Relaxed structures: P63/mmc Zr3Al3C5(0001) on Fm-3m Al(111)

3 cells of Zr3Al3C5(0001) on 4 of Al(111), with [01-10] along [10-1]; the film is strained by −2.9% and −2.9% in the plane and +1.7% along its normal. The learned potential PET-MAD placed the film on the substrate, for up to three pairs of terminations. DFT then relaxed up to 6 Å on each side of the interface, with the rest of the substrate held and the rest of the film rigid, and the same atoms of each slab alone.

The interface (33 Al, 15 C and 9 Zr atoms), relaxed in r2SCAN+rVV10:
57
Lattice="5.6254 0 0 -2.8127 4.8717 0 0 0 40.32" pbc="T T F"
Al 1.405 0.803 7.031
Al 4.217 0.803 7.031
Al -0.002 3.239 7.031
Al 2.811 3.239 7.031
Al 0.002 1.62 9.349
Al 2.814 1.62 9.349
Al -1.405 4.056 9.349
Al 1.408 4.056 9.349
Al 0 0 11.646
Al 2.813 0 11.646
Al -1.406 2.436 11.646
Al 1.406 2.436 11.646
Al 1.406 0.812 13.942
Al 4.219 0.812 13.942
Al 0 3.248 13.942
Al 2.813 3.248 13.942
Al -0.02 1.612 16.252
Al 2.81 1.629 16.253
Al -1.419 4.08 16.252
Al 1.417 4.06 16.255
Al -1.4 2.444 18.518
Al 1.398 2.441 18.513
Al -0.007 4.86 18.514
Al 5.621 0.002 18.687
Al 4.697 1.601 21.051
Al 1.889 3.192 21.051
Al -0.902 4.833 21.052
C 2.831 4.832 21.812
C 2.833 1.585 21.889
C 0.02 3.209 21.89
Zr 0.962 1.593 23.374
Zr -1.851 3.211 23.376
Zr 0.957 4.838 23.373
C -0.916 1.59 24.687
C 1.896 3.21 24.687
C -0.914 4.836 24.686
Zr 2.834 1.588 26.082
Zr 0.022 3.212 26.081
Zr -2.791 4.835 26.078
C 0.96 1.588 27.492
C -1.853 3.212 27.492
C 0.96 4.836 27.492
Zr -0.915 1.589 28.771
Zr 1.897 3.213 28.771
Zr -0.915 4.837 28.771
C 2.834 1.59 30.213
C 0.021 3.214 30.213
C -2.791 4.838 30.213
Al 0.959 1.591 31.115
Al -1.854 3.215 31.115
Al 0.959 4.839 31.115
C 0.957 1.587 33.078
C 3.769 3.211 33.078
C 0.956 4.835 33.078
Al 2.832 1.588 33.331
Al 0.019 3.212 33.331
Al 2.832 4.836 33.331

The strained slab of P63/mmc Zr3Al3C5(0001) alone (9 Al, 15 C and 9 Zr atoms), relaxed in r2SCAN+rVV10:
33
Lattice="5.6254 0 0 -2.8127 4.8717 0 0 0 25.6" pbc="T T F"
Al 4.709 1.581 6.683
Al 1.896 3.205 6.683
Al -0.916 4.829 6.683
C 2.833 1.58 7.328
C 0.021 3.204 7.326
C 2.833 4.828 7.327
Zr 0.961 1.584 8.972
Zr -1.853 3.208 8.972
Zr 0.96 4.832 8.972
C 4.71 1.584 10.248
C 1.897 3.208 10.248
C -0.915 4.831 10.248
Zr 2.834 1.582 11.65
Zr 0.021 3.206 11.65
Zr 2.834 4.83 11.65
C 0.96 1.584 13.058
C -1.853 3.208 13.058
C 0.96 4.832 13.058
Zr -0.915 1.585 14.337
Zr 1.898 3.209 14.337
Zr -0.915 4.832 14.337
C 2.834 1.586 15.779
C 0.022 3.21 15.779
C -2.791 4.833 15.779
Al 0.959 1.587 16.68
Al -1.854 3.211 16.68
Al 0.959 4.835 16.68
C 0.957 1.583 18.644
C 3.77 3.207 18.644
C 0.957 4.831 18.644
Al 2.832 1.584 18.897
Al 0.02 3.208 18.897
Al 2.832 4.832 18.897

The interface (33 Al, 15 C and 9 Zr atoms), relaxed in r2SCAN+rVV10:
57
Lattice="5.6254 0 0 -2.8127 4.8717 0 0 0 40.32" pbc="T T F"
Al 1.405 0.803 7.111
Al 4.217 0.803 7.111
Al -0.002 3.239 7.111
Al 2.811 3.239 7.111
Al 0.002 1.62 9.429
Al 2.814 1.62 9.429
Al -1.405 4.056 9.429
Al 1.408 4.056 9.429
Al 0 0 11.726
Al 2.813 0 11.726
Al -1.406 2.436 11.726
Al 1.406 2.436 11.726
Al 1.406 0.812 14.022
Al 4.219 0.812 14.022
Al 0 3.248 14.022
Al 2.813 3.248 14.022
Al 2.831 1.684 16.304
Al 1.419 4.012 16.303
Al -1.478 4.079 16.3
Al -0.005 1.625 16.491
Al 2.802 0.007 18.284
Al 3.995 2.116 19.258
Al 1.212 2.785 19.256
Al -2.441 4.849 19.253
Al 2.799 0.006 20.946
C 0.921 0.007 21.314
C 3.738 1.63 21.319
C 0.922 3.25 21.316
Al -0.015 1.629 21.527
Al 2.798 3.253 21.479
Al 3.695 1.576 23.345
Al 0.897 3.314 23.345
Al -1.824 4.869 23.344
C -0.014 1.63 24.008
C 2.798 3.254 24.036
C 2.798 0.006 24.167
Zr 4.672 0.005 25.652
Zr 1.861 1.629 25.652
Zr -0.953 3.253 25.651
C 0.922 0.004 26.919
C 3.735 1.628 26.919
C 0.922 3.252 26.919
Zr 2.798 0.004 28.327
Zr -0.015 1.628 28.327
Zr 2.798 3.252 28.327
C 4.673 0.002 29.741
C 1.86 1.625 29.741
C -0.953 3.249 29.741
Zr 0.922 0.003 30.991
Zr 3.735 1.627 30.991
Zr 0.922 3.251 30.991
C 2.801 0.003 32.759
C -0.011 1.627 32.759
C 2.801 3.251 32.759
Al 4.675 0.003 33.267
Al 1.863 1.627 33.267
Al -0.95 3.251 33.267

The strained slab of P63/mmc Zr3Al3C5(0001) alone (9 Al, 15 C and 9 Zr atoms), relaxed in r2SCAN+rVV10:
33
Lattice="5.6254 0 0 -2.8127 4.8717 0 0 0 25.6" pbc="T T F"
Al -0.02 1.621 6.699
Al 2.793 3.245 6.7
Al -0.02 4.869 6.7
C 0.92 0.001 6.941
C 3.733 1.625 6.941
C 0.92 3.249 6.941
Al 0.921 0.003 8.908
Al 3.734 1.627 8.908
Al 0.921 3.251 8.908
C 2.796 0.003 9.804
C -0.016 1.627 9.804
C 2.796 3.251 9.804
Zr 4.672 0.002 11.242
Zr 1.859 1.626 11.242
Zr -0.954 3.25 11.242
C 0.921 0.002 12.575
C 3.734 1.626 12.575
C 0.921 3.25 12.575
Zr 2.797 0.001 13.983
Zr -0.016 1.625 13.983
Zr 2.797 3.249 13.983
C 1.859 1.623 15.397
C -0.954 3.247 15.397
C 1.859 4.871 15.397
Zr 0.921 0 16.647
Zr 3.734 1.624 16.647
Zr 0.921 3.248 16.647
C 2.8 0 18.415
C -0.012 1.624 18.415
C 2.8 3.248 18.415
Al 4.674 0 18.923
Al 1.862 1.624 18.923
Al -0.951 3.248 18.923
